Relaxed point defects in LiSCaAsGa (R-3m)

Each is one defect in a periodic cell, named by the atoms that it adds and removes. Nearby atoms may have rearranged, and its site needn't be the most stable one. Unless it was free, the lattice is the bulk crystal's, which may come from another functional.

One S vacancy (As14Ca14Ga14Li14S13), relaxed in r2SCAN:
69
Lattice="9.998 -3.4634 0 -17.9964 -3.4634 0 -21.9957 5.7724 -14.9259" pbc="T T T"
Li -31.992 -0.04 -14.101
Li -27.994 0.001 -14.109
Li -23.992 0.001 -14.109
Li -29.993 3.463 -14.108
Li -25.96 3.483 -14.102
Li -22.028 3.482 -14.101
Li -17.996 3.462 -14.109
S -33.987 1.147 -13.278
S -29.996 1.146 -13.277
S -25.987 1.162 -13.277
S -21.998 1.161 -13.276
S -17.987 1.154 -13.277
S -20.003 4.618 -13.277
Ca -25.993 -1.155 -11.632
Ca -21.993 -1.161 -11.632
Ca -27.99 2.312 -11.632
Ca -23.993 2.294 -11.606
Ca -19.999 2.31 -11.631
Ca -16.008 2.315 -11.607
Ca -11.984 2.315 -11.606
As -27.994 0.002 -9.704
As -23.995 -0.003 -9.703
As -19.996 0 -9.706
As -15.995 0 -9.705
As -11.998 0.001 -9.703
As -8 0 -9.703
As -13.997 3.461 -9.704
Ga -23.998 -2.312 -8.683
Ga -19.998 -2.307 -8.684
Ga -15.998 -2.309 -8.683
Ga -21.996 1.153 -8.683
Ga -18 1.153 -8.684
Ga -13.999 1.154 -8.683
Ga -10 1.156 -8.683
Ga -19.995 -2.309 -6.25
Ga -7.996 -2.308 -6.25
Ga -15.995 -2.308 -6.249
Ga -11.996 -2.308 -6.25
Ga -13.996 1.154 -6.25
Ga -9.997 1.156 -6.25
Ga -5.997 1.152 -6.25
As -15.997 -4.618 -5.232
As -21.997 -1.155 -5.233
As -17.997 -1.154 -5.233
As -13.998 -1.154 -5.231
As -9.998 -1.154 -5.233
As -6 -1.155 -5.231
As -2 -1.154 -5.231
Ca -17.998 -3.463 -3.305
Ca -13.998 -3.463 -3.304
Ca -10 -3.464 -3.304
Ca -5.999 -3.462 -3.303
Ca -2.001 -3.462 -3.305
Ca -8.001 0.001 -3.303
Ca -3.998 0.001 -3.303
S -15.997 -2.307 -1.651
S -11.998 -2.311 -1.651
S 3.996 -2.309 -1.65
S -9.997 -5.776 -1.648
S -8.001 -2.308 -1.65
S -3.996 -2.307 -1.648
S -0.008 -2.306 -1.648
Li -11.994 -4.621 -0.817
Li -8.002 -4.62 -0.817
Li -3.999 -4.613 -0.818
Li -0.002 -4.614 -0.817
Li -5.996 -1.156 -0.818
Li -2 -1.154 -0.848
Li 1.993 -1.156 -0.818
